Relaxed point defects in Y3IrO (Cmcm)

Each is one defect in a periodic cell, named by the atoms that it adds and removes. Nearby atoms may have rearranged, and its site needn't be the most stable one. Unless it was free, the lattice is the bulk crystal's, which may come from another functional.

One interstitial O atom (Ir14O15Y42, net moment 0.7 μB), relaxed in r2SCAN with the lattice free:
71
Lattice="0 0 8.9874 13.051 6.1039 0 26.1021 24.4156 -0.0001" pbc="T T T"
Y 7.435 4.425 0.57
Y 16.768 10.445 0.615
Y 13.05 10.529 0.57
Y 18.65 16.635 0.567
Y 22.385 16.625 0.57
Y 27.937 22.739 0.567
Y 37.252 28.833 0.57
Ir 5.659 2.82 2.241
Y 13.004 6.824 2.24
Y 9.31 6.861 2.24
Ir 14.826 8.924 2.24
Ir 11.184 9.029 2.24
O 16.768 11.884 2.24
Y 14.932 13.037 2.24
Y 18.604 13.037 2.24
Ir 20.536 15.168 2.24
Ir 16.768 15.322 2.24
Y 20.532 19.032 2.24
Y 24.225 19.069 2.24
Ir 26.051 21.272 2.24
Y 29.819 25.182 2.24
Ir 35.403 27.34 2.24
Y 7.435 4.425 3.911
Y 16.768 10.445 3.866
Y 13.05 10.529 3.911
Y 18.65 16.635 3.914
Y 22.385 16.625 3.911
Y 27.937 22.739 3.914
Y 37.252 28.833 3.911
O 9.292 6.091 4.486
O 12.992 6.088 4.5
O 14.832 12.213 4.488
O 18.704 12.213 4.488
O 20.543 18.295 4.5
O 24.243 18.299 4.486
O 29.819 24.44 4.512
Y 1.84 1.637 5.078
Y 11.186 7.762 5.066
Y 16.768 13.891 5.083
Y 20.494 13.86 5.066
Y 22.35 19.97 5.066
Y 26.093 19.964 5.066
Y 31.696 26.052 5.078
Ir 3.717 3.159 6.734
Y 9.306 5.328 6.734
Ir 13.03 9.27 6.734
Y 14.908 11.424 6.734
Y 18.628 11.424 6.734
Ir 18.627 15.349 6.734
Ir 22.379 15.358 6.734
Y 20.516 17.511 6.734
Y 24.23 17.536 6.734
Ir 24.208 21.461 6.734
Ir 27.959 21.453 6.734
Y 26.07 23.615 6.734
Y 29.819 23.636 6.734
Ir 33.557 27.582 6.734
Y 1.84 1.637 8.391
Y 11.186 7.762 8.402
Y 16.768 13.891 8.385
Y 20.494 13.86 8.402
Y 22.35 19.97 8.402
Y 26.093 19.964 8.402
Y 31.696 26.052 8.39
O 9.292 6.091 8.983
O 12.992 6.088 8.969
O 14.832 12.213 8.981
O 18.704 12.213 8.981
O 20.543 18.295 8.969
O 24.243 18.299 8.983
O 29.819 24.44 8.956
